Relaxed structures from a DFT study of O at the Σ5 (001) twist grain boundary in fcc Rh

They can include metastable forms and reference structures, such as a clean host or a free molecule. Learned potentials proposed many of the starting structures, and made any amorphous part.

A periodic cell (ORh150), relaxed in r2SCAN with the first 20 atoms held:
151
Lattice="6.0093 6.0093 0 -6.0093 6.0093 0 -1.7949 2.9904 29.013" pbc="T T T"
Rh 1.199 3.612 0.053
Rh 1.199 9.621 0.053
Rh -1.803 6.61 1.849
Rh 4.206 6.611 1.849
Rh 0.623 1.818 2.097
Rh -0.586 4.186 2.097
Rh -4.228 5.393 2.096
Rh 1.781 5.392 2.096
Rh 0.623 7.827 2.097
Rh -3.02 9.035 2.098
Rh 2.989 9.035 2.098
Rh -0.586 10.195 2.097
Rh -1.814 4.178 28.816
Rh -4.18 5.386 28.814
Rh -3.021 7.82 28.818
Rh 2.988 7.82 28.818
Rh -5.389 9.029 28.817
Rh 0.62 9.029 28.817
Rh -1.814 10.187 28.816
Rh -4.18 11.394 28.814
Rh -1.202 2.402 3.907
Rh 1.206 3.618 3.947
Rh -2.396 4.834 3.91
Rh 3.612 4.835 3.908
Rh -0.009 6.026 3.909
Rh -3.591 7.218 3.909
Rh 2.419 7.218 3.91
Rh -1.202 8.413 3.908
Rh 1.207 9.627 3.948
Rh -0.009 12.034 3.909
Rh 0.608 1.82 5.818
Rh -0.601 4.234 5.816
Rh -4.197 5.439 5.82
Rh 1.812 5.441 5.82
Rh -1.796 6.636 5.817
Rh 4.215 6.633 5.816
Rh 0.608 7.831 5.818
Rh -2.991 9.039 5.814
Rh 3.023 9.035 5.815
Rh -0.602 10.242 5.815
Rh -1.18 2.439 7.712
Rh 1.206 3.646 7.716
Rh -2.397 4.839 7.71
Rh 0.01 6.046 7.711
Rh -3.596 7.257 7.707
Rh 2.424 7.251 7.71
Rh -1.187 8.45 7.709
Rh 1.207 9.648 7.713
Rh -2.4 10.847 7.713
Rh 0.01 12.053 7.713
Rh -0.588 4.265 9.612
Rh -4.191 5.454 9.6
Rh 1.818 5.458 9.611
Rh -1.81 6.656 9.591
Rh 4.223 6.658 9.603
Rh -5.38 7.853 9.617
Rh 0.619 7.855 9.6
Rh -3.001 9.065 9.615
Rh 3.013 9.064 9.608
Rh -0.583 10.273 9.61
Rh -1.179 2.466 11.483
Rh 1.218 3.669 11.521
Rh -2.401 4.872 11.514
Rh 0.011 6.074 11.5
Rh -3.58 7.259 11.537
Rh 2.414 7.275 11.496
Rh -1.176 8.462 11.464
Rh 1.23 9.688 11.509
Rh -2.384 10.892 11.498
Rh 0.047 12.084 11.519
Rh -0.623 4.239 13.347
Rh 4.275 6.736 13.334
Rh -2.886 8.993 13.334
Rh 3.035 9.06 13.336
Rh -0.55 10.288 13.307
Rh 1.671 5.603 13.441
Rh -1.761 6.658 13.364
Rh -5.376 7.899 13.383
Rh 0.591 7.939 13.368
Rh -4.184 5.445 13.61
O -3.045 10.626 14.507
Rh -1.184 2.403 15.405
Rh -1.192 8.3 15.448
Rh -2.436 5.905 15.649
Rh 0.004 4.772 15.685
Rh -4.843 7.06 15.682
Rh 1.214 7.134 15.667
Rh 2.367 9.555 15.658
Rh 0.006 10.735 15.673
Rh -2.313 12.073 15.676
Rh -3.758 9.361 15.755
Rh -1.815 4.123 17.496
Rh -4.218 5.317 17.544
Rh 1.798 5.336 17.522
Rh -0.614 6.551 17.494
Rh -3.011 7.703 17.528
Rh 3.008 7.758 17.503
Rh -5.468 8.917 17.545
Rh 0.581 8.938 17.497
Rh -1.811 10.118 17.486
Rh -0.614 12.549 17.539
Rh -1.229 2.333 19.433
Rh -0.018 4.741 19.402
Rh -2.406 5.938 19.418
Rh -4.82 7.145 19.426
Rh 1.194 7.153 19.405
Rh -1.213 8.343 19.405
Rh -3.612 9.542 19.401
Rh 2.398 9.546 19.421
Rh -0.02 10.744 19.413
Rh -2.415 11.949 19.407
Rh -1.811 4.149 21.309
Rh -4.216 5.356 21.311
Rh 1.792 5.351 21.307
Rh -0.601 6.557 21.303
Rh 2.988 7.747 21.312
Rh -3.008 7.755 21.309
Rh -5.416 8.963 21.306
Rh 0.589 8.962 21.303
Rh -1.817 10.16 21.305
Rh -0.608 12.562 21.314
Rh -0.001 4.764 23.203
Rh -2.407 5.961 23.203
Rh -4.812 7.172 23.202
Rh 1.195 7.172 23.204
Rh -7.223 8.368 23.201
Rh -1.213 8.369 23.201
Rh -3.612 9.57 23.201
Rh 2.397 9.569 23.201
Rh -0.001 10.772 23.204
Rh -2.41 11.967 23.205
Rh -1.797 4.176 25.095
Rh -4.211 5.384 25.095
Rh -0.605 6.578 25.095
Rh -3.006 7.773 25.096
Rh 3.004 7.772 25.096
Rh -5.419 8.978 25.097
Rh 0.59 8.978 25.097
Rh -1.797 10.184 25.098
Rh -4.212 11.393 25.097
Rh -0.605 12.587 25.094
Rh -0.003 4.801 27.005
Rh -2.391 5.994 27.004
Rh -4.821 7.188 27.005
Rh 1.188 7.187 27.005
Rh -7.207 8.379 27.006
Rh -1.197 8.379 27.007
Rh -3.604 9.595 26.967
Rh 2.405 9.595 26.967
Rh -0.002 10.81 27.004
Rh -2.39 12.003 27.004

A periodic cell (ORh149), relaxed in r2SCAN with the first 20 atoms held:
150
Lattice="6.0093 6.0093 0 -6.0093 6.0093 0 -1.7949 2.9904 29.013" pbc="T T T"
Rh 1.199 3.612 0.053
Rh 1.199 9.621 0.053
Rh -1.803 6.61 1.849
Rh 4.206 6.611 1.849
Rh 0.623 1.818 2.097
Rh -0.586 4.186 2.097
Rh -4.228 5.393 2.096
Rh 1.781 5.392 2.096
Rh 0.623 7.827 2.097
Rh -3.02 9.035 2.098
Rh 2.989 9.035 2.098
Rh -0.586 10.195 2.097
Rh -1.814 4.178 28.816
Rh -4.18 5.386 28.814
Rh -3.021 7.82 28.818
Rh 2.988 7.82 28.818
Rh -5.389 9.029 28.817
Rh 0.62 9.029 28.817
Rh -1.814 10.187 28.816
Rh -4.18 11.394 28.814
Rh -1.2 2.402 3.917
Rh -2.396 4.832 3.917
Rh 3.615 4.833 3.918
Rh -0.008 6.023 3.919
Rh -3.589 7.218 3.916
Rh 2.42 7.216 3.917
Rh -1.201 8.412 3.917
Rh -0.006 12.032 3.919
Rh 1.208 3.618 3.957
Rh 1.207 9.625 3.957
Rh 0.61 1.817 5.831
Rh -0.598 4.232 5.831
Rh -4.193 5.436 5.834
Rh 1.816 5.439 5.836
Rh -1.794 6.632 5.832
Rh 4.22 6.631 5.833
Rh 0.607 7.825 5.832
Rh -2.988 9.035 5.832
Rh 3.022 9.033 5.831
Rh -0.598 10.239 5.835
Rh -1.18 2.436 7.731
Rh 1.21 3.639 7.737
Rh -2.393 4.836 7.728
Rh 0.015 6.041 7.735
Rh -3.586 7.249 7.736
Rh 2.426 7.25 7.734
Rh -1.187 8.445 7.739
Rh 1.215 9.64 7.736
Rh -2.396 10.849 7.737
Rh 0.018 12.051 7.737
Rh -0.58 4.256 9.643
Rh -4.185 5.453 9.636
Rh 1.814 5.453 9.642
Rh -1.789 6.637 9.636
Rh 4.225 6.655 9.636
Rh 0.632 7.849 9.636
Rh -5.388 7.857 9.644
Rh -2.997 9.057 9.636
Rh 3.027 9.067 9.637
Rh -0.57 10.266 9.626
Rh -1.162 2.491 11.55
Rh -3.597 7.244 11.54
Rh 2.43 7.257 11.539
Rh -1.18 8.462 11.494
Rh 1.233 9.673 11.542
Rh -2.386 10.87 11.52
Rh 0.037 12.068 11.541
Rh 1.212 3.67 11.569
Rh -2.37 4.853 11.572
Rh 0.017 6.057 11.56
Rh -0.608 10.252 13.349
Rh -1.779 6.696 13.363
Rh 4.275 6.682 13.361
Rh -5.39 7.891 13.384
Rh 0.595 7.91 13.386
Rh -2.953 9.033 13.35
Rh 3.042 9.043 13.361
Rh 1.942 5.518 13.476
Rh -4.201 5.437 13.591
Rh -0.679 4.279 13.655
O 0.747 4.906 14.915
Rh -1.265 8.371 15.425
Rh -1.207 2.331 15.46
Rh -2.406 5.859 15.605
Rh 1.152 7.047 15.666
Rh -4.809 7.123 15.657
Rh 2.341 9.516 15.657
Rh -3.754 9.629 15.652
Rh -0.006 10.77 15.669
Rh -2.423 11.946 15.651
Rh -1.797 4.131 17.44
Rh -3.013 7.755 17.433
Rh -4.212 5.336 17.491
Rh -0.641 6.529 17.47
Rh 2.995 7.744 17.474
Rh 0.556 8.918 17.453
Rh -5.461 8.957 17.471
Rh -1.832 10.137 17.468
Rh -0.622 12.574 17.479
Rh 1.773 5.34 17.55
Rh -1.222 2.346 19.381
Rh -0.038 4.745 19.371
Rh -2.417 5.953 19.371
Rh -4.819 7.149 19.379
Rh 1.176 7.16 19.383
Rh -1.227 8.352 19.375
Rh -3.623 9.54 19.378
Rh 2.388 9.548 19.37
Rh -0.024 10.75 19.373
Rh -2.412 11.966 19.382
Rh -1.826 4.16 21.276
Rh -4.229 5.37 21.271
Rh 1.788 5.355 21.277
Rh -0.611 6.564 21.282
Rh -3.02 7.755 21.282
Rh 2.987 7.757 21.281
Rh -5.426 8.966 21.276
Rh 0.597 8.974 21.273
Rh -1.815 10.153 21.27
Rh -0.622 12.566 21.276
Rh -0.006 4.767 23.178
Rh -2.415 5.965 23.181
Rh -4.82 7.179 23.184
Rh 1.192 7.178 23.18
Rh -7.231 8.372 23.175
Rh -1.216 8.373 23.179
Rh -3.614 9.573 23.176
Rh 2.391 9.578 23.179
Rh -0.006 10.779 23.18
Rh -2.414 11.971 23.181
Rh -1.801 4.179 25.078
Rh -4.216 5.388 25.08
Rh -0.606 6.581 25.077
Rh -3.008 7.776 25.084
Rh 3 7.775 25.084
Rh -5.424 8.982 25.08
Rh 0.588 8.982 25.082
Rh -1.799 10.188 25.081
Rh -4.214 11.394 25.078
Rh -0.609 12.591 25.079
Rh -0.004 4.801 26.995
Rh -2.392 5.995 26.995
Rh -4.821 7.19 26.995
Rh 1.187 7.188 26.997
Rh -7.208 8.382 26.998
Rh -1.199 8.381 26.996
Rh -3.606 9.597 26.958
Rh 2.404 9.596 26.957
Rh -0.004 10.811 26.997
Rh -2.393 12.005 26.994

A periodic cell (ORh149), relaxed in r2SCAN with the first 20 atoms held:
150
Lattice="6.0093 6.0093 0 -6.0093 6.0093 0 -1.7949 2.9904 29.013" pbc="T T T"
Rh 1.199 3.612 0.053
Rh 1.199 9.621 0.053
Rh -1.803 6.61 1.849
Rh 4.206 6.611 1.849
Rh 0.623 1.818 2.097
Rh -0.586 4.186 2.097
Rh -4.228 5.393 2.096
Rh 1.781 5.392 2.096
Rh 0.623 7.827 2.097
Rh -3.02 9.035 2.098
Rh 2.989 9.035 2.098
Rh -0.586 10.195 2.097
Rh -1.814 4.178 28.816
Rh -4.18 5.386 28.814
Rh -3.021 7.82 28.818
Rh 2.988 7.82 28.818
Rh -5.389 9.029 28.817
Rh 0.62 9.029 28.817
Rh -1.814 10.187 28.816
Rh -4.18 11.394 28.814
Rh -1.212 2.402 3.916
Rh -2.405 4.831 3.917
Rh 3.602 4.833 3.918
Rh -0.019 6.024 3.914
Rh -3.598 7.218 3.919
Rh 2.408 7.216 3.919
Rh -1.21 8.415 3.919
Rh -0.017 12.031 3.914
Rh 1.196 3.616 3.959
Rh 1.199 9.626 3.956
Rh 0.588 1.816 5.832
Rh -0.621 4.227 5.83
Rh -4.211 5.438 5.833
Rh 1.792 5.438 5.838
Rh -1.812 6.631 5.833
Rh 4.194 6.63 5.829
Rh 0.588 7.828 5.832
Rh -3.009 9.034 5.834
Rh 3 9.031 5.832
Rh -0.618 10.241 5.833
Rh -1.218 2.424 7.739
Rh 1.177 3.634 7.738
Rh -2.414 4.829 7.737
Rh -0.018 6.04 7.729
Rh -3.616 7.246 7.734
Rh 2.383 7.252 7.739
Rh -1.212 8.449 7.733
Rh 1.188 9.66 7.744
Rh -2.428 10.846 7.734
Rh -0.016 12.051 7.728
Rh -0.619 4.255 9.643
Rh 1.78 5.448 9.633
Rh -4.235 5.45 9.64
Rh -1.83 6.641 9.627
Rh 4.194 6.653 9.632
Rh 0.592 7.847 9.631
Rh -5.423 7.85 9.642
Rh -3.042 9.059 9.642
Rh 2.981 9.064 9.64
Rh -0.621 10.272 9.636
Rh -1.21 2.456 11.521
Rh -0.012 6.06 11.536
Rh 2.383 7.237 11.532
Rh -3.645 7.273 11.54
Rh -1.233 8.461 11.46
Rh 1.173 9.675 11.546
Rh -2.456 10.855 11.541
Rh 1.209 3.663 11.573
Rh -2.447 4.886 11.559
Rh -0.01 12.06 11.578
Rh -1.856 6.757 13.345
Rh 2.999 9.043 13.343
Rh -0.662 4.286 13.356
Rh 4.203 6.68 13.355
Rh -5.41 7.942 13.406
Rh 0.582 7.864 13.36
Rh -0.749 10.181 13.364
Rh -4.271 5.429 13.586
Rh 1.797 5.46 13.551
O -2.256 8.889 14.095
Rh -1.188 2.357 15.419
Rh -3.675 9.525 15.359
Rh -1.055 8.287 15.532
Rh -2.401 5.893 15.628
Rh -4.772 7.107 15.647
Rh 1.283 7.122 15.648
Rh -2.374 11.92 15.631
Rh 0.045 4.761 15.651
Rh 2.405 9.562 15.664
Rh 0.062 10.783 15.663
Rh -2.978 7.749 17.45
Rh -5.368 8.951 17.441
Rh -1.783 10.131 17.444
Rh -1.763 4.129 17.471
Rh -4.173 5.341 17.517
Rh 1.853 5.301 17.459
Rh -0.564 6.546 17.47
Rh 3.052 7.748 17.47
Rh 0.626 8.944 17.493
Rh -0.582 12.568 17.471
Rh -1.169 2.342 19.38
Rh 0.03 4.739 19.377
Rh -2.361 5.955 19.377
Rh 1.231 7.147 19.373
Rh -4.782 7.166 19.373
Rh -1.179 8.35 19.373
Rh -3.574 9.547 19.37
Rh 2.445 9.546 19.386
Rh 0.016 10.755 19.377
Rh -2.373 11.956 19.368
Rh -1.78 4.163 21.277
Rh -4.188 5.359 21.271
Rh 1.829 5.358 21.279
Rh -0.569 6.56 21.281
Rh -2.98 7.756 21.276
Rh 3.033 7.755 21.274
Rh -5.382 8.967 21.281
Rh 0.625 8.963 21.273
Rh -1.785 10.165 21.275
Rh -0.572 12.569 21.279
Rh 0.025 4.769 23.181
Rh -2.385 5.965 23.181
Rh -4.79 7.176 23.18
Rh 1.224 7.178 23.18
Rh -7.197 8.374 23.178
Rh -1.187 8.372 23.176
Rh -3.585 9.573 23.179
Rh 2.424 9.575 23.174
Rh 0.025 10.775 23.178
Rh -2.382 11.973 23.182
Rh -1.78 4.179 25.08
Rh -4.194 5.386 25.08
Rh -0.587 6.582 25.08
Rh -2.989 7.775 25.079
Rh 3.023 7.776 25.079
Rh -5.402 8.982 25.08
Rh 0.609 8.981 25.079
Rh -1.779 10.186 25.081
Rh -4.193 11.397 25.08
Rh -0.587 12.589 25.08
Rh 0.006 4.802 26.995
Rh -2.382 5.995 26.994
Rh -4.811 7.189 26.996
Rh 1.199 7.189 26.995
Rh -7.199 8.382 26.998
Rh -1.189 8.381 26.997
Rh -3.596 9.597 26.957
Rh 2.413 9.596 26.958
Rh 0.007 10.811 26.996
Rh -2.381 12.004 26.996

A periodic cell (ORh149), relaxed in r2SCAN with the first 20 atoms held:
150
Lattice="6.0093 6.0093 0 -6.0093 6.0093 0 -1.7949 2.9904 29.013" pbc="T T T"
Rh 1.199 3.612 0.053
Rh 1.199 9.621 0.053
Rh -1.803 6.61 1.849
Rh 4.206 6.611 1.849
Rh 0.623 1.818 2.097
Rh -0.586 4.186 2.097
Rh -4.228 5.393 2.096
Rh 1.781 5.392 2.096
Rh 0.623 7.827 2.097
Rh -3.02 9.035 2.098
Rh 2.989 9.035 2.098
Rh -0.586 10.195 2.097
Rh -1.814 4.178 28.816
Rh -4.18 5.386 28.814
Rh -3.021 7.82 28.818
Rh 2.988 7.82 28.818
Rh -5.389 9.029 28.817
Rh 0.62 9.029 28.817
Rh -1.814 10.187 28.816
Rh -4.18 11.394 28.814
Rh -1.216 2.396 3.917
Rh -2.41 4.825 3.919
Rh 3.597 4.827 3.918
Rh -0.024 6.019 3.916
Rh -3.605 7.211 3.918
Rh 2.403 7.213 3.919
Rh -1.216 8.407 3.917
Rh -0.025 12.028 3.916
Rh 1.192 3.611 3.957
Rh 1.193 9.622 3.956
Rh 0.577 1.805 5.832
Rh -0.629 4.218 5.831
Rh -4.224 5.428 5.834
Rh 1.782 5.427 5.836
Rh -1.823 6.62 5.832
Rh 4.184 6.62 5.834
Rh 0.578 7.818 5.832
Rh -3.019 9.024 5.83
Rh 2.992 9.023 5.834
Rh -0.63 10.23 5.83
Rh -1.228 2.414 7.738
Rh 1.165 3.622 7.737
Rh -2.435 4.823 7.733
Rh -0.032 6.027 7.734
Rh -3.633 7.236 7.73
Rh 2.373 7.234 7.737
Rh -1.228 8.43 7.731
Rh 1.164 9.635 7.739
Rh -2.443 10.827 7.734
Rh -0.032 12.033 7.735
Rh -0.638 4.24 9.636
Rh -4.249 5.433 9.635
Rh 1.759 5.423 9.642
Rh -1.854 6.634 9.631
Rh 4.164 6.62 9.63
Rh -5.434 7.83 9.641
Rh 0.557 7.833 9.641
Rh -3.053 9.038 9.644
Rh 2.956 9.047 9.627
Rh -0.646 10.239 9.643
Rh -1.252 2.429 11.495
Rh -2.459 4.842 11.539
Rh -0.045 6.041 11.54
Rh 2.354 7.229 11.519
Rh 1.156 9.655 11.542
Rh -0.034 12.031 11.539
Rh 1.157 3.624 11.563
Rh -3.651 7.242 11.571
Rh -1.291 8.456 11.551
Rh -2.465 10.831 11.565
Rh 2.971 9.011 13.348
Rh -0.697 4.203 13.384
Rh -1.831 6.649 13.362
Rh 4.188 6.665 13.352
Rh -5.494 7.84 13.366
Rh 0.532 7.886 13.363
Rh -0.68 10.239 13.382
Rh 1.695 5.55 13.476
Rh -4.235 5.414 13.59
Rh -3.071 8.938 13.649
O -3.713 10.355 14.912
Rh -1.164 2.328 15.424
Rh -1.133 8.392 15.461
Rh -4.664 7.193 15.607
Rh 1.269 7.177 15.65
Rh -2.42 11.859 15.65
Rh 0.165 4.742 15.668
Rh -2.31 5.931 15.653
Rh 2.446 9.594 15.67
Rh 0.084 10.802 15.659
Rh -2.931 7.805 17.438
Rh -0.547 12.597 17.434
Rh -1.71 4.146 17.451
Rh -4.138 5.387 17.491
Rh -0.536 6.585 17.474
Rh 3.079 7.77 17.468
Rh -5.331 8.961 17.47
Rh 0.643 8.979 17.479
Rh -1.751 10.146 17.47
Rh 1.866 5.365 17.551
Rh -1.145 2.362 19.375
Rh 0.044 4.768 19.381
Rh -2.34 5.98 19.371
Rh -4.753 7.183 19.373
Rh 1.252 7.188 19.383
Rh -1.147 8.376 19.381
Rh -3.546 9.563 19.371
Rh 2.468 9.579 19.372
Rh 0.056 10.79 19.375
Rh -2.332 11.987 19.378
Rh -1.766 4.189 21.273
Rh -4.171 5.374 21.271
Rh 1.854 5.38 21.277
Rh -0.55 6.579 21.285
Rh -2.961 7.774 21.276
Rh 3.064 7.785 21.27
Rh -5.366 8.989 21.277
Rh 0.651 8.979 21.272
Rh -1.758 10.185 21.274
Rh -0.548 12.591 21.286
Rh 0.042 4.785 23.179
Rh -2.37 5.978 23.182
Rh -4.772 7.192 23.181
Rh 1.24 7.193 23.18
Rh -7.18 8.393 23.18
Rh -1.17 8.386 23.174
Rh -3.568 9.59 23.175
Rh 2.437 9.59 23.177
Rh 0.041 10.792 23.184
Rh -2.365 11.991 23.179
Rh -1.769 4.19 25.082
Rh -4.183 5.397 25.081
Rh -0.575 6.591 25.082
Rh -2.977 7.786 25.077
Rh 3.033 7.787 25.079
Rh -5.39 8.995 25.079
Rh 0.619 8.992 25.08
Rh -1.769 10.198 25.08
Rh -4.181 11.408 25.079
Rh -0.576 12.602 25.082
Rh 0.012 4.807 26.997
Rh -2.376 6.001 26.994
Rh -4.804 7.195 26.996
Rh 1.204 7.195 26.994
Rh -7.192 8.387 26.997
Rh -1.184 8.387 26.997
Rh -3.59 9.602 26.957
Rh 2.418 9.602 26.959
Rh 0.011 10.817 26.995
Rh -2.376 12.01 26.997

A periodic cell (ORh149), relaxed in r2SCAN with the first 20 atoms held:
150
Lattice="6.0093 6.0093 0 -6.0093 6.0093 0 -1.7949 2.9904 29.013" pbc="T T T"
Rh 1.199 3.612 0.053
Rh 1.199 9.621 0.053
Rh -1.803 6.61 1.849
Rh 4.206 6.611 1.849
Rh 0.623 1.818 2.097
Rh -0.586 4.186 2.097
Rh -4.228 5.393 2.096
Rh 1.781 5.392 2.096
Rh 0.623 7.827 2.097
Rh -3.02 9.035 2.098
Rh 2.989 9.035 2.098
Rh -0.586 10.195 2.097
Rh -1.814 4.178 28.816
Rh -4.18 5.386 28.814
Rh -3.021 7.82 28.818
Rh 2.988 7.82 28.818
Rh -5.389 9.029 28.817
Rh 0.62 9.029 28.817
Rh -1.814 10.187 28.816
Rh -4.18 11.394 28.814
Rh -1.201 2.378 3.917
Rh -2.395 4.81 3.915
Rh 3.614 4.811 3.915
Rh -0.006 6.003 3.918
Rh -3.588 7.197 3.921
Rh 2.419 7.196 3.918
Rh -1.2 8.39 3.915
Rh -0.003 12.011 3.92
Rh 1.206 3.596 3.957
Rh 1.209 9.605 3.956
Rh 0.612 1.773 5.834
Rh -0.599 4.188 5.833
Rh -4.19 5.394 5.839
Rh 1.813 5.395 5.835
Rh -1.789 6.592 5.831
Rh 4.217 6.587 5.835
Rh 0.612 7.786 5.833
Rh -2.985 8.991 5.831
Rh 3.024 8.988 5.831
Rh -0.596 10.197 5.828
Rh -1.179 2.368 7.732
Rh 1.213 3.579 7.736
Rh -2.391 4.772 7.729
Rh 0.004 5.983 7.738
Rh -3.58 7.189 7.735
Rh 2.419 7.173 7.741
Rh -1.173 8.393 7.739
Rh 1.225 9.581 7.742
Rh -2.393 10.78 7.727
Rh 0.019 11.984 7.736
Rh -0.574 4.177 9.632
Rh -4.183 5.372 9.634
Rh 1.831 5.37 9.639
Rh -1.786 6.563 9.637
Rh 4.226 6.555 9.631
Rh -5.37 7.769 9.642
Rh 0.625 7.764 9.64
Rh -2.99 8.977 9.642
Rh 3.015 8.98 9.632
Rh -0.588 10.174 9.637
Rh -1.172 2.356 11.461
Rh 1.243 3.545 11.543
Rh -2.388 4.761 11.536
Rh 2.435 7.151 11.544
Rh -1.195 8.36 11.52
Rh 1.226 9.589 11.534
Rh 0.054 11.983 11.541
Rh 0.047 5.936 11.559
Rh -3.611 7.154 11.571
Rh -2.391 10.78 11.578
Rh -0.548 4.063 13.345
Rh 0.609 7.787 13.344
Rh -1.74 6.534 13.357
Rh 4.356 6.645 13.364
Rh -2.999 8.888 13.403
Rh 3.028 8.964 13.358
Rh -0.597 10.148 13.354
Rh -4.198 5.353 13.55
Rh 1.868 5.387 13.588
O -6.149 7.929 14.093
Rh -4.734 7.289 15.358
Rh -1.207 8.445 15.416
Rh -1.341 2.515 15.531
Rh 0.005 4.908 15.631
Rh -2.441 6.042 15.65
Rh 2.33 9.689 15.649
Rh -0.022 10.901 15.633
Rh 1.209 7.247 15.661
Rh -3.633 9.705 15.65
Rh -2.456 12.037 15.662
Rh -3.036 7.86 17.441
Rh -0.613 12.689 17.445
Rh -1.832 4.255 17.47
Rh -4.249 5.501 17.459
Rh 1.777 5.461 17.517
Rh -0.634 6.673 17.471
Rh 2.988 7.868 17.492
Rh -5.426 9.062 17.451
Rh 0.562 9.063 17.47
Rh -1.814 10.252 17.472
Rh -1.215 2.451 19.373
Rh -0.035 4.848 19.377
Rh -2.426 6.064 19.377
Rh -4.83 7.263 19.372
Rh 1.169 7.264 19.388
Rh -1.225 8.459 19.38
Rh -3.622 9.644 19.372
Rh 2.383 9.664 19.371
Rh -0.023 10.865 19.369
Rh -2.413 12.067 19.378
Rh -1.826 4.244 21.276
Rh -4.224 5.446 21.279
Rh 1.793 5.446 21.271
Rh -0.615 6.64 21.282
Rh -3.023 7.844 21.281
Rh 2.989 7.848 21.273
Rh -5.426 9.055 21.276
Rh 0.58 9.056 21.274
Rh -1.823 10.253 21.274
Rh -0.61 12.656 21.28
Rh -0.004 4.832 23.181
Rh -2.414 6.028 23.181
Rh -4.82 7.244 23.182
Rh 1.19 7.242 23.178
Rh -7.229 8.44 23.176
Rh -1.22 8.437 23.178
Rh -3.615 9.641 23.177
Rh 2.39 9.639 23.177
Rh -0.007 10.842 23.181
Rh -2.414 12.041 23.179
Rh -1.801 4.223 25.082
Rh -4.216 5.431 25.081
Rh -0.608 6.625 25.078
Rh -3.009 7.82 25.078
Rh 2.999 7.821 25.078
Rh -5.422 9.028 25.081
Rh 0.586 9.027 25.081
Rh -1.801 10.234 25.082
Rh -4.215 11.441 25.081
Rh -0.609 12.636 25.078
Rh -0.004 4.826 26.996
Rh -2.393 6.018 26.994
Rh -4.821 7.211 26.996
Rh 1.188 7.212 26.997
Rh -7.209 8.404 26.996
Rh -1.2 8.405 26.996
Rh -3.607 9.619 26.958
Rh 2.402 9.618 26.958
Rh -0.005 10.835 26.998
Rh -2.393 12.027 26.994
